Relaxed point defects in BaMgSbF (P4/nmm)

Each is one defect in a periodic cell, named by the atoms that it adds and removes. Nearby atoms may have rearranged, and its site needn't be the most stable one. Unless it was free, the lattice is the bulk crystal's, which may come from another functional.

One interstitial Mg atom (Ba12F12Mg13Sb12, charge +2), loosely relaxed in r2SCAN+rVV10:
49
Lattice="-4.5951 9.1901 0 -4.5951 0 -9.7108 -9.1901 -9.1901 0" pbc="T T T"
F -12.22 -5.746 -9.598
F -10.335 -3.878 -9.589
F -14.931 1.558 -9.581
F -13.059 3.436 -9.576
Mg -10.345 -5.749 -8.953
Ba -8.041 1.156 -8.402
Ba -8.039 5.733 -8.396
Ba -12.724 -8.126 -8.301
Ba -12.726 -3.37 -8.304
Ba -7.956 -3.371 -8.287
Ba -12.557 1.062 -8.27
Sb -10.341 -1.21 -6.62
Sb -14.938 -1.124 -6.602
Sb -5.74 -1.145 -6.614
Sb -10.347 3.445 -6.573
Sb -5.707 3.445 -6.618
Sb -10.39 -5.74 -6.349
Mg -7.977 3.44 -4.952
Mg -5.731 -3.393 -4.921
Mg -12.651 -1.165 -4.871
Mg -8.03 -1.148 -4.904
Mg -3.453 -1.136 -4.869
Mg -10.329 1.078 -4.931
Mg -5.727 1.135 -4.883
Mg -12.634 3.446 -4.864
Mg -5.732 5.761 -4.89
Mg -10.377 -8.107 -4.785
Mg -10.374 -3.385 -4.78
Mg -12.726 -5.738 -4.749
Sb -8.051 -3.415 -3.164
Sb -12.633 1.115 -3.16
Sb -8.019 1.13 -3.184
Sb -8.015 5.742 -3.188
Sb -12.666 -3.419 -3.093
Sb -3.487 1.142 -3.094
Ba -10.319 3.443 -2.119
Ba -5.751 8.034 -1.352
Ba -10.309 -5.741 -1.344
Ba -5.75 -1.18 -1.344
Ba -10.344 -1.091 -1.335
Ba -5.791 3.438 -1.342
F -10.321 -3.436 -0.033
F -3.47 -1.174 -0.002
F -12.627 -1.133 -0.007
F -8.048 -1.135 -0.001
F -5.777 1.143 -0.009
F -1.133 1.163 -0.021
F -3.457 3.447 -0.039
F -5.77 5.712 -0.003

F in place of one Ba atom (Ba11F13Mg12Sb12, charge -1), loosely relaxed in r2SCAN+rVV10:
48
Lattice="-4.5951 9.1901 0 -4.5951 0 -9.7108 -9.1901 -9.1901 0" pbc="T T T"
F -10.32 -3.456 -9.656
F -17.263 -1.586 -9.665
F -8.105 3.422 -9.654
F -12.609 3.451 -9.656
F -14.964 -3.505 -9.633
F -12.628 -1.154 -9.612
F -8.078 -1.153 -9.613
F -10.342 1.177 -9.635
F -10.37 5.655 -9.624
Ba -12.656 -3.502 -8.338
Ba -8.039 -3.461 -8.31
Ba -12.637 1.158 -8.254
Ba -8.05 1.144 -8.245
Ba -8.078 5.626 -8.192
Sb -14.988 -1.186 -6.647
Sb -10.333 -1.189 -6.555
Sb -5.753 -1.213 -6.573
Sb -10.325 -5.701 -6.508
Sb -5.76 3.441 -6.539
Sb -10.387 3.414 -6.398
Mg -10.558 -8.087 -5.028
Mg -12.706 -1.251 -4.977
Mg -5.703 1.12 -4.928
Mg -8.063 8.022 -4.866
Mg -12.671 -5.712 -4.841
Mg -8.099 -5.446 -4.799
Mg -8.001 -1.183 -4.829
Mg -10.189 1.053 -4.821
Mg -5.779 5.757 -4.827
Mg -10.364 -3.397 -4.736
Mg -5.745 -3.398 -4.716
Mg -8 3.468 -4.747
Sb -12.684 1.225 -3.519
Sb -12.663 -3.388 -3.09
Sb -7.985 1.125 -3.106
Sb -3.46 1.146 -3.131
Sb -8.077 -3.347 -2.987
Sb -8.041 5.782 -3.037
F -12.752 0.583 -1.53
Ba -5.747 -1.126 -1.257
Ba -10.355 3.418 -1.276
Ba -5.749 3.447 -1.339
Ba -10.328 -5.796 -1.23
Ba -10.474 -1.083 -1.089
Ba -5.676 8.08 -1.125
F -8.03 -5.543 -0.153
F -10.032 1.207 -0.093
F -1.488 1.167 -0.089

F in place of one Ba atom (Ba11F13Mg12Sb12, charge -3), relaxed in r2SCAN+rVV10:
48
Lattice="-4.5951 9.1901 0 -4.5951 0 -9.7108 -9.1901 -9.1901 0" pbc="T T T"
F -8.112 -1.142 -9.658
F -8.143 3.422 -9.665
F -10.412 5.695 -9.698
F -15.014 -3.434 -9.628
F -10.341 -3.42 -9.643
F -12.544 -1.19 -9.558
F -10.32 1.146 -9.635
F -12.542 3.514 -9.573
Ba -8.063 -3.436 -8.303
Ba -8.102 5.684 -8.265
Ba -12.68 -3.404 -8.246
Ba -8.058 1.14 -8.23
Ba -12.479 1.158 -8.029
Sb -10.362 -5.704 -6.618
Sb -14.991 -1.171 -6.62
Sb -5.772 -1.208 -6.59
Sb -5.787 3.462 -6.604
Sb -10.326 -1.178 -6.487
Sb -10.333 3.473 -6.471
Mg -10.432 -8.035 -4.993
Mg -5.732 1.136 -4.983
Mg -12.672 -5.751 -4.93
Mg -3.478 -1.149 -4.898
Mg -8.098 -5.704 -4.827
Mg -10.344 -3.466 -4.785
Mg -5.781 -3.437 -4.755
Mg -12.703 -1.188 -4.849
Mg -8.024 -1.186 -4.81
Mg -10.346 1.14 -4.753
Mg -8.021 3.47 -4.799
Mg -5.78 5.744 -4.848
Sb -12.759 1.144 -3.275
Sb -7.979 1.139 -3.207
Sb -3.497 1.148 -3.204
Sb -12.663 -3.487 -3.141
Sb -8.074 -3.44 -3.056
Sb -8.065 5.769 -3.074
Ba -5.803 -1.149 -1.306
Ba -5.804 3.421 -1.342
Ba -5.756 8.098 -1.272
Ba -10.357 -5.765 -1.231
Ba -10.503 -0.915 -0.993
Ba -10.494 3.213 -1.002
F -11.793 1.151 -0.346
F -9.227 1.153 -0.294
F -1.551 1.149 -0.15
F -8.173 -5.335 -0.084
F -12.794 -1.573 -0.108

F in place of one Ba atom (Ba11F13Mg12Sb12, charge -2, atomic moments summing to 0.5 μB), relaxed in r2SCAN+rVV10:
48
Lattice="-4.5951 9.1901 0 -4.5951 0 -9.7108 -9.1901 -9.1901 0" pbc="T T T"
F -10.33 -3.433 -9.69
F -17.262 -1.684 -9.661
F -10.346 1.165 -9.654
F -8.111 3.414 -9.666
F -12.605 3.454 -9.661
F -10.373 5.673 -9.655
F -14.955 -3.502 -9.636
F -12.613 -1.131 -9.625
F -8.08 -1.141 -9.647
Ba -12.659 -3.451 -8.323
Ba -8.044 -3.445 -8.341
Ba -8.078 1.138 -8.232
Ba -12.602 1.164 -8.2
Ba -8.063 5.593 -8.173
Sb -10.357 -5.69 -6.588
Sb -14.974 -1.19 -6.618
Sb -5.766 -1.195 -6.572
Sb -10.343 -1.182 -6.547
Sb -5.766 3.435 -6.547
Sb -10.351 3.451 -6.47
Mg -10.503 -8.05 -5.027
Mg -12.661 -5.733 -4.872
Mg -8.095 -5.579 -4.873
Mg -12.694 -1.227 -4.901
Mg -3.464 -1.155 -4.875
Mg -5.719 1.125 -4.922
Mg -10.358 -3.437 -4.78
Mg -5.761 -3.417 -4.753
Mg -8.03 -1.178 -4.826
Mg -10.274 1.112 -4.837
Mg -8.017 3.467 -4.77
Mg -5.764 5.745 -4.819
Sb -12.713 1.197 -3.45
Sb -3.468 1.146 -3.152
Sb -12.648 -3.446 -3.098
Sb -8.009 1.136 -3.133
Sb -8.045 5.773 -3.06
Sb -8.077 -3.398 -3.042
Ba -5.757 -1.124 -1.307
Ba -5.755 3.447 -1.348
Ba -10.317 -5.797 -1.242
F -12.636 0.607 -1.163
Ba -10.4 3.375 -1.239
Ba -10.515 -1.045 -1.083
Ba -5.598 8.145 -1.136
F -8.052 -5.489 -0.12
F -9.952 1.202 -0.051
F -1.548 1.19 -0.088

F in place of one Mg atom (Ba12F13Mg11Sb12, charge -1), loosely relaxed in r2SCAN+rVV10:
48
Lattice="-4.5951 9.1901 0 -4.5951 0 -9.7108 -9.1901 -9.1901 0" pbc="T T T"
F -10.319 5.894 -9.692
F -12.525 -5.73 -9.649
F -12.675 3.475 -9.641
F -8.043 3.506 -9.597
Ba -12.56 -8.122 -8.417
Ba -12.551 -3.34 -8.428
Ba -8.027 -3.334 -8.351
Ba -12.618 1.115 -8.328
Ba -8.035 1.144 -8.334
Ba -8.029 5.807 -8.315
Sb -10.211 -5.648 -6.875
Sb -5.76 3.424 -6.813
Sb -10.372 3.437 -6.596
Sb -14.923 -1.162 -6.529
Sb -10.341 -1.128 -6.505
Sb -5.645 -1.055 -6.389
Mg -12.483 -5.758 -5.477
Mg -10.295 -3.532 -4.952
Mg -8.034 3.384 -4.968
Mg -5.727 5.634 -4.987
Mg -12.723 -1.007 -4.889
Mg -12.812 3.26 -4.879
Mg -8.014 -1.136 -4.796
Mg -10.349 1.179 -4.765
Mg -5.662 1.369 -4.811
Mg -10.33 5.68 -4.838
Mg -7.897 7.988 -4.76
Sb -12.637 -3.824 -3.239
Sb -8.042 -3.52 -3.155
Sb -7.983 5.553 -3.195
Sb -7.972 1.178 -3.131
Sb -3.426 2.126 -3.12
F -3.354 -0.43 -2.998
Sb -12.609 1.096 -3.049
Ba -10.295 -1.159 -1.455
Ba -5.641 -1.091 -1.532
Ba -5.766 8.064 -1.516
Ba -10.299 3.438 -1.33
Ba -10.228 -5.722 -1.16
Ba -5.82 3.511 -1.144
F -5.673 -3.304 -0.116
F -12.63 -1.197 -0.1
F -7.968 -1.102 -0.102
F -3.414 -1.077 -0.06
F -10.32 -3.358 -0.007
F -10.261 1.063 -0.023
F -5.705 1.094 -0.008
F -1.152 1.05 -0.014

F in place of one Mg atom (Ba12F13Mg11Sb12, charge -2, atomic moments summing to 0.5 μB), loosely relaxed in r2SCAN+rVV10:
48
Lattice="-4.5951 9.1901 0 -4.5951 0 -9.7108 -9.1901 -9.1901 0" pbc="T T T"
F -7.993 -1.1 -9.693
F -12.628 3.458 -9.694
F -8.016 3.513 -9.678
F -10.294 5.831 -9.71
Ba -12.595 -3.368 -8.413
Ba -8.022 -3.393 -8.372
Ba -8.013 1.173 -8.372
Ba -12.558 -8.04 -8.346
Ba -12.637 1.143 -8.328
Ba -8 5.792 -8.324
Sb -10.277 -5.608 -6.772
Sb -5.714 3.429 -6.716
Sb -14.95 -1.137 -6.574
Sb -10.323 -1.079 -6.574
Sb -10.368 3.441 -6.635
Sb -5.648 -1.113 -6.471
Mg -12.5 -5.648 -5.144
Mg -10.312 -3.412 -4.958
Mg -8.023 3.322 -4.993
Mg -5.749 5.709 -4.954
Mg -8.186 -5.86 -4.892
Mg -8.009 -1.134 -4.869
Mg -12.74 -1.001 -4.871
Mg -10.291 5.686 -4.861
Mg -10.363 1.178 -4.796
Mg -5.66 1.25 -4.825
Mg -3.292 -1.025 -4.728
Sb -8.033 -3.465 -3.198
Sb -12.615 -3.447 -3.227
Sb -7.996 1.118 -3.16
Sb -7.996 5.44 -3.24
Sb -12.605 1.169 -3.078
Sb -3.45 1.656 -3.15
F -3.339 -0.951 -2.787
Ba -5.655 -1.093 -1.475
Ba -10.316 -1.121 -1.428
Ba -10.309 3.453 -1.361
Ba -5.708 8.086 -1.437
Ba -10.289 -5.711 -1.35
Ba -5.752 3.491 -1.306
F -5.696 -3.345 -0.094
F -8 -1.099 -0.072
F -8.001 -5.703 -0.003
F -10.325 -3.398 -0.046
F -12.6 -1.139 -0.025
F -10.283 1.133 -0.019
F -5.729 1.135 -0.011
F -1.107 1.133 -0.007

Sb in place of one F atom (Ba12F11Mg12Sb13, charge -2), loosely relaxed in r2SCAN+rVV10:
48
Lattice="-4.5951 9.1901 0 -4.5951 0 -9.7108 -9.1901 -9.1901 0" pbc="T T T"
F -12.427 -1.316 -9.705
F -8.029 -1.122 -9.687
F -8.047 3.425 -9.708
F -12.443 3.602 -9.662
F -10.286 -3.348 -9.65
Ba -8.043 5.751 -8.369
Ba -12.649 -3.433 -8.331
Ba -8.013 -3.433 -8.316
Ba -8.027 1.154 -8.278
Ba -12.919 -8.042 -8.231
Ba -12.334 1.147 -8.116
Sb -10.344 -5.749 -6.623
Sb -14.944 -1.171 -6.574
Sb -5.787 3.481 -6.575
Sb -10.301 -1.198 -6.479
Sb -5.751 -1.177 -6.54
Sb -10.269 3.486 -6.518
Mg -12.625 -5.755 -4.912
Mg -10.351 -3.532 -4.86
Mg -14.916 1.151 -4.917
Mg -5.78 1.165 -4.863
Mg -12.664 3.419 -4.89
Mg -5.761 5.766 -4.871
Mg -8.006 8.054 -4.871
Mg -12.683 -1.151 -4.844
Mg -8.019 -1.114 -4.821
Mg -10.314 1.154 -4.8
Mg -8.012 3.442 -4.802
Mg -10.303 5.754 -4.846
Sb -12.686 -3.506 -3.168
Sb -8.027 -3.45 -3.212
Sb -12.641 1.15 -3.178
Sb -3.458 1.158 -3.187
Sb -8.023 1.171 -3.117
Sb -8.009 5.77 -3.133
Ba -10.363 -1.455 -1.627
Ba -10.37 3.734 -1.463
Ba -10.362 -5.765 -1.425
Ba -5.725 -1.111 -1.372
Ba -5.746 3.452 -1.376
Ba -5.775 8.038 -1.428
F -1.269 1.143 -0.06
F -8.211 -5.585 -0.03
F -10.375 -3.52 -0.01
F -12.864 -1.292 -0.012
Sb -10.277 1.071 -0.013
F -5.627 1.159 -0.002
F -5.747 5.749 -0.016

Sb in place of one F atom (Ba12F11Mg12Sb13, charge -1, atomic moments summing to 0.4 μB), loosely relaxed in r2SCAN+rVV10:
48
Lattice="-4.5951 9.1901 0 -4.5951 0 -9.7108 -9.1901 -9.1901 0" pbc="T T T"
F -12.782 -5.694 -9.692
F -10.262 -3.426 -9.691
F -17.68 -1.188 -9.664
F -8.023 -1.121 -9.686
F -12.489 3.493 -9.67
F -12.087 -1.159 -9.51
Sb -14.896 0.578 -9.291
Ba -12.657 -3.374 -8.427
Ba -8.053 5.819 -8.44
Ba -8.003 -3.428 -8.334
Ba -8.028 1.169 -8.286
Ba -13.141 -8.014 -8.233
Ba -12.092 1.188 -8.188
Sb -10.319 -5.714 -6.661
Sb -14.958 -1.071 -6.65
Sb -5.848 3.52 -6.573
Sb -5.807 -1.172 -6.474
Sb -10.245 3.524 -6.521
Sb -10.264 -1.185 -6.427
Mg -12.641 -5.73 -4.993
Mg -10.337 -7.988 -4.941
Mg -10.314 -3.538 -4.859
Mg -12.692 -1.131 -4.902
Mg -3.432 -1.117 -4.881
Mg -12.634 3.441 -4.906
Mg -5.808 5.791 -4.895
Mg -5.719 -3.453 -4.789
Mg -10.294 1.188 -4.788
Mg -5.799 1.191 -4.835
Mg -8.038 3.467 -4.767
Mg -8.01 -1.163 -4.73
Sb -12.714 -3.507 -3.235
Sb -12.663 1.166 -3.186
Sb -3.455 1.198 -3.229
Sb -7.982 -3.534 -3.095
Sb -8.022 1.177 -3.059
Sb -8.043 5.754 -3.102
Ba -10.416 -1.433 -1.875
Ba -5.837 8.051 -1.512
Ba -10.379 -5.741 -1.44
Ba -5.637 -1.143 -1.443
Ba -5.714 3.485 -1.413
Ba -10.329 3.441 -1.183
F -10.371 -3.442 -0.112
F -5.507 1.185 -0.121
F -1.36 1.164 -0.142
F -3.449 3.476 -0.015
F -5.775 5.746 -0.044

Sb in place of one Ba atom (Ba11F12Mg12Sb13, charge +1), relaxed in r2SCAN+rVV10:
48
Lattice="-4.5951 9.1901 0 -4.5951 0 -9.7108 -9.1901 -9.1901 0" pbc="T T T"
F -14.925 -3.456 -9.69
F -12.634 3.47 -9.707
F -8.052 3.464 -9.707
F -10.358 5.743 -9.698
Ba -8.046 -3.455 -8.389
Ba -12.62 -3.414 -8.381
Ba -12.626 1.13 -8.389
Ba -8.089 1.137 -8.413
Ba -8.036 5.743 -8.386
Sb -12.858 -7.857 -7.466
Sb -10.468 -5.86 -6.657
Sb -5.63 -1.027 -6.654
Sb -10.338 -1.174 -6.627
Sb -14.966 -1.126 -6.64
Sb -5.653 3.365 -6.637
Sb -10.336 3.453 -6.628
Mg -10.379 -3.444 -4.892
Mg -12.632 -1.133 -4.887
Mg -8.045 -1.112 -4.917
Mg -10.345 1.131 -4.883
Mg -12.641 3.408 -4.894
Mg -8.066 3.379 -4.871
Mg -10.292 5.729 -4.893
Mg -5.687 5.784 -4.857
Mg -14.949 1.099 -4.809
Mg -7.995 8.041 -4.818
Mg -12.609 -5.755 -4.729
Mg -5.724 1.129 -4.739
Sb -8.035 -3.432 -3.271
Sb -12.632 1.143 -3.176
Sb -8.047 1.138 -3.152
Sb -7.999 5.695 -3.201
Sb -12.628 -3.432 -3.145
Sb -3.448 1.125 -3.066
Ba -5.748 -1.181 -1.382
Ba -10.287 -5.776 -1.294
Ba -10.382 -1.114 -1.285
Ba -10.387 3.397 -1.308
Ba -5.751 3.458 -1.341
Ba -5.688 8.097 -1.27
F -8.036 -5.509 -0.121
F -12.634 -1.359 -0.098
F -10.101 1.148 -0.142
F -5.763 1.128 -0.057
F -1.332 1.166 -0.066
F -5.714 -3.448 -0.019
F -8.015 -1.169 -0.039
F -3.465 -1.191 -0.008

Sb in place of one Ba atom (Ba11F12Mg12Sb13, charge -1), loosely relaxed in r2SCAN+rVV10:
48
Lattice="-4.5951 9.1901 0 -4.5951 0 -9.7108 -9.1901 -9.1901 0" pbc="T T T"
F -14.923 -3.438 -9.709
F -8.071 -1.193 -9.699
F -12.616 3.46 -9.703
F -8.078 3.477 -9.708
Ba -8.041 -3.462 -8.369
Ba -12.626 -3.434 -8.357
Ba -8.065 1.146 -8.395
Ba -8.038 5.731 -8.353
Ba -12.63 1.143 -8.339
Sb -12.662 -8.082 -7.202
Sb -5.702 -1.142 -6.661
Sb -5.713 3.442 -6.675
Sb -10.365 -5.755 -6.643
Sb -14.974 -1.157 -6.635
Sb -10.345 -1.14 -6.602
Sb -10.33 3.438 -6.593
Mg -12.643 -5.813 -4.855
Mg -10.368 -3.443 -4.89
Mg -12.659 -1.118 -4.87
Mg -8.023 -1.118 -4.91
Mg -10.339 1.147 -4.852
Mg -5.644 1.151 -4.874
Mg -12.655 3.43 -4.885
Mg -8.013 3.409 -4.889
Mg -10.303 5.735 -4.878
Mg -5.741 5.732 -4.875
Mg -10.445 -8.04 -4.847
Mg -3.444 -1.089 -4.82
Sb -12.648 -3.444 -3.198
Sb -8.042 -3.422 -3.228
Sb -7.996 1.137 -3.199
Sb -12.667 1.159 -3.179
Sb -8.024 5.722 -3.165
Sb -3.473 1.145 -3
Ba -5.751 -1.161 -1.377
Ba -5.754 3.454 -1.367
Ba -10.3 -5.775 -1.273
Ba -10.381 -1.11 -1.307
Ba -10.37 3.397 -1.312
Ba -5.7 8.094 -1.272
F -8.025 -5.427 -0.201
F -12.633 -1.46 -0.183
F -10.01 1.143 -0.195
F -1.392 1.158 -0.117
F -5.711 -3.431 -0.018
F -8.015 -1.162 -0.009
F -5.779 1.14 -0.01
F -5.77 5.718 -0.003

Sb in place of one Ba atom (Ba11F12Mg12Sb13, charge -3), loosely relaxed in r2SCAN+rVV10:
48
Lattice="-4.5951 9.1901 0 -4.5951 0 -9.7108 -9.1901 -9.1901 0" pbc="T T T"
F -14.96 -3.458 -9.701
F -12.645 -1.134 -9.653
F -10.412 1.17 -9.666
F -12.621 3.476 -9.687
F -8.13 3.457 -9.693
Ba -12.616 -3.486 -8.385
Ba -8.069 -3.414 -8.353
Ba -8.09 1.156 -8.307
Ba -8.079 5.766 -8.333
Ba -12.769 1.18 -8.217
Sb -16.336 0.66 -7.496
Sb -10.252 -5.469 -6.563
Sb -5.86 -1.272 -6.605
Sb -10.386 -1.08 -6.568
Sb -5.78 3.423 -6.649
Sb -14.816 -1.504 -6.533
Sb -10.379 3.488 -6.549
Mg -5.683 1.106 -5.059
Mg -10.447 -7.993 -5.025
Mg -12.626 -5.801 -5.009
Mg -8.056 8.105 -5.029
Mg -8.068 -1.171 -4.866
Mg -10.358 1.184 -4.851
Mg -8.056 3.459 -4.894
Mg -8.084 -5.638 -4.818
Mg -5.818 -3.422 -4.82
Mg -10.331 -3.339 -4.807
Mg -12.64 -1.16 -4.788
Mg -5.826 5.58 -4.76
Sb -7.982 1.163 -3.253
Sb -12.67 -3.516 -3.175
Sb -3.501 1.148 -3.167
Sb -12.725 1.187 -3.216
Sb -8.118 5.759 -3.12
Sb -8.085 -3.4 -3.024
Ba -5.807 -1.082 -1.366
Ba -5.793 3.422 -1.368
Ba -10.354 -5.796 -1.275
Ba -10.414 -1.096 -1.257
Ba -10.374 3.455 -1.327
Ba -5.798 8.08 -1.347
F -9.764 1.196 -0.468
F -12.724 -1.547 -0.327
F -8.055 -5.545 -0.165
F -1.482 1.13 -0.147
F -5.738 -3.385 -0.022
F -3.532 -1.125 0
F -5.808 5.71 -0.031

Sb in place of one Ba atom (Ba11F12Mg12Sb13, charge -5), loosely relaxed in r2SCAN+rVV10:
48
Lattice="-4.5951 9.1901 0 -4.5951 0 -9.7108 -9.1901 -9.1901 0" pbc="T T T"
F -14.895 -3.31 -9.572
F -10.314 -3.334 -9.644
F -8.138 -1.2 -9.633
F -12.515 -1.087 -9.604
F -10.246 1.14 -9.631
F -12.497 3.441 -9.616
F -8.154 3.557 -9.56
Sb -13.033 -8.498 -8.837
Ba -8.033 -3.459 -8.307
Ba -8.128 5.962 -8.312
Ba -12.623 -3.273 -8.17
Ba -7.95 1.114 -8.173
Ba -12.467 1.166 -8.118
Sb -10.271 -5.697 -6.657
Sb -5.874 3.663 -6.677
Sb -14.918 -1.138 -6.477
Sb -10.293 3.444 -6.455
Sb -5.932 -1.417 -6.39
Sb -10.299 -1.126 -6.422
Mg -4.719 1.113 -6.338
Mg -12.668 -5.685 -5.091
Mg -10.43 -7.998 -4.911
Mg -8.113 7.911 -4.865
Mg -8.078 -5.722 -4.81
Mg -10.275 -3.493 -4.828
Mg -7.928 3.391 -4.782
Mg -5.74 5.771 -4.795
Mg -12.655 -1.196 -4.742
Mg -10.314 1.177 -4.685
Mg -5.819 -3.544 -4.62
Mg -8.016 -1.143 -4.619
Sb -3.695 1.164 -3.557
Sb -12.569 -3.62 -3.235
Sb -12.711 1.184 -3.179
Sb -8.038 1.186 -3.064
Sb -8.125 -3.498 -2.957
Sb -8.048 5.695 -3.013
Ba -5.74 -1.094 -1.385
Ba -5.673 3.413 -1.36
Ba -5.803 8.147 -1.338
Ba -10.449 -0.985 -1.098
Ba -10.416 3.353 -1.043
Ba -10.266 -5.841 -0.947
F -12.715 -2.089 -0.822
F -2.394 1.179 -0.747
F -7.999 -5.172 -0.018
F -9.691 1.181 -0.048
F -5.846 5.7 -0.013

Sb in place of one Ba atom (Ba11F12Mg12Sb13, charge -2, atomic moments summing to 0.4 μB), loosely relaxed in r2SCAN+rVV10:
48
Lattice="-4.5951 9.1901 0 -4.5951 0 -9.7108 -9.1901 -9.1901 0" pbc="T T T"
F -14.95 -3.451 -9.709
F -8.097 -1.171 -9.7
F -12.62 -1.149 -9.699
F -10.392 1.146 -9.693
F -12.619 3.45 -9.709
F -8.111 3.46 -9.706
Ba -12.63 -3.451 -8.373
Ba -8.053 -3.453 -8.359
Ba -8.072 1.141 -8.352
Ba -8.073 5.73 -8.351
Ba -12.655 1.154 -8.302
Sb -12.312 -8.167 -7.332
Sb -5.75 3.466 -6.672
Sb -10.283 -5.632 -6.615
Sb -5.8 -1.254 -6.63
Sb -14.952 -1.222 -6.638
Sb -10.378 -1.131 -6.591
Sb -10.353 3.438 -6.579
Mg -5.624 1.122 -5.035
Mg -10.47 -8.018 -4.914
Mg -12.639 -5.826 -4.945
Mg -5.789 -3.463 -4.854
Mg -8.044 -1.177 -4.891
Mg -12.673 -1.137 -4.858
Mg -3.485 -1.091 -4.893
Mg -10.343 1.148 -4.852
Mg -8.026 3.436 -4.899
Mg -5.788 5.698 -4.864
Mg -8.064 -5.707 -4.845
Mg -10.336 -3.412 -4.846
Sb -12.664 -3.473 -3.21
Sb -7.977 1.137 -3.244
Sb -12.689 1.156 -3.198
Sb -8.079 5.748 -3.159
Sb -8.065 -3.421 -3.099
Sb -3.501 1.146 -3.053
Ba -5.773 -1.137 -1.381
Ba -5.773 3.43 -1.391
Ba -10.328 -5.792 -1.27
Ba -10.389 -1.12 -1.308
Ba -10.38 3.402 -1.311
Ba -5.735 8.086 -1.289
F -9.945 1.14 -0.264
F -8.044 -5.477 -0.181
F -12.658 -1.476 -0.216
F -1.429 1.14 -0.124
F -5.728 -3.426 -0.021
F -5.787 5.703 -0.027

Sb in place of one Mg atom (Ba12F12Mg11Sb13, charge +3), loosely relaxed in r2SCAN+rVV10:
48
Lattice="-4.5951 9.1901 0 -4.5951 0 -9.7108 -9.1901 -9.1901 0" pbc="T T T"
F -12.607 -5.746 -9.702
F -12.655 -1.179 -9.683
F -12.649 3.456 -9.688
F -10.325 -3.507 -9.639
F -14.928 -3.395 -9.646
Ba -12.666 -8.044 -8.397
Ba -12.624 -3.463 -8.372
Ba -7.997 -3.43 -8.368
Ba -12.591 1.138 -8.434
Ba -8.039 1.155 -8.386
Ba -8.081 5.742 -8.388
Sb -10.325 -1.251 -6.601
Sb -5.744 -1.142 -6.614
Sb -10.335 3.437 -6.617
Sb -5.763 3.545 -6.6
Sb -10.323 -5.774 -6.547
Sb -14.936 -1.118 -6.541
Mg -10.27 1.114 -4.993
Mg -5.804 1.181 -4.993
Mg -12.733 -5.632 -4.863
Mg -12.535 -1.256 -4.862
Mg -8.019 -1.189 -4.854
Mg -12.516 3.519 -4.856
Mg -8.061 3.486 -4.855
Mg -10.336 5.743 -4.867
Sb -10.344 -8.043 -4.81
Mg -3.563 -1.222 -4.849
Mg -10.303 -3.454 -4.738
Mg -5.777 5.751 -4.734
Sb -12.604 1.141 -3.155
Sb -8.028 1.146 -3.156
Sb -8.01 -3.476 -3.095
Sb -12.631 -3.44 -3.078
Sb -3.482 1.164 -3.144
Sb -8.075 5.765 -3.093
Ba -10.336 -5.686 -1.284
Ba -10.318 -1.168 -1.345
Ba -5.758 -1.214 -1.305
Ba -10.312 3.464 -1.349
Ba -5.776 3.472 -1.331
Ba -5.749 8.034 -1.317
F -5.709 1.132 -0.073
F -12.619 -1.131 -0.009
F -3.447 -1.137 -0.015
F -10.354 1.142 -0.024
F -1.148 1.168 -0.043
F -3.465 3.451 -0.023
F -5.748 5.751 -0.018

Sb in place of one Mg atom (Ba12F12Mg11Sb13, charge +1), relaxed in r2SCAN+rVV10:
48
Lattice="-4.5951 9.1901 0 -4.5951 0 -9.7108 -9.1901 -9.1901 0" pbc="T T T"
F -10.33 -3.447 -9.705
F -17.222 -1.152 -9.708
F -12.642 -1.145 -9.701
F -14.928 1.147 -9.708
F -12.641 3.459 -9.695
Ba -12.635 -8.048 -8.373
Ba -12.629 -3.449 -8.375
Ba -8.024 -3.418 -8.357
Ba -8.043 1.147 -8.363
Ba -12.622 1.152 -8.373
Ba -8.053 5.719 -8.367
Sb -10.334 -5.61 -6.626
Sb -14.932 -1.286 -6.623
Sb -5.734 -1.153 -6.591
Sb -10.342 -1.143 -6.579
Sb -10.343 3.446 -6.588
Sb -5.739 3.44 -6.587
Mg -12.658 -5.692 -4.86
Mg -8.01 -5.688 -4.854
Mg -12.611 -1.2 -4.857
Mg -8.032 -1.152 -4.86
Sb -14.932 1.145 -4.882
Mg -5.767 1.145 -4.906
Mg -10.309 1.151 -4.9
Mg -8.046 3.449 -4.862
Mg -10.338 5.742 -4.859
Mg -8.069 7.986 -4.857
Mg -10.328 -3.408 -4.81
Mg -5.751 5.701 -4.812
Sb -12.635 -3.445 -3.108
Sb -8.034 -3.438 -3.117
Sb -8.037 1.148 -3.141
Sb -3.499 1.15 -3.077
Sb -12.581 1.15 -3.074
Sb -8.046 5.736 -3.123
Ba -10.336 -5.726 -1.319
Ba -10.324 -1.16 -1.346
Ba -5.758 -1.166 -1.346
Ba -10.319 3.465 -1.346
Ba -5.767 3.46 -1.344
Ba -5.74 8.028 -1.329
F -8.024 -5.747 -0.001
F -10.337 -3.437 -0.001
F -3.449 -1.138 -0.01
F -5.743 1.143 -0.015
F -1.139 1.147 -0.009
F -3.46 3.44 -0.009
F -5.744 5.741 -0.004
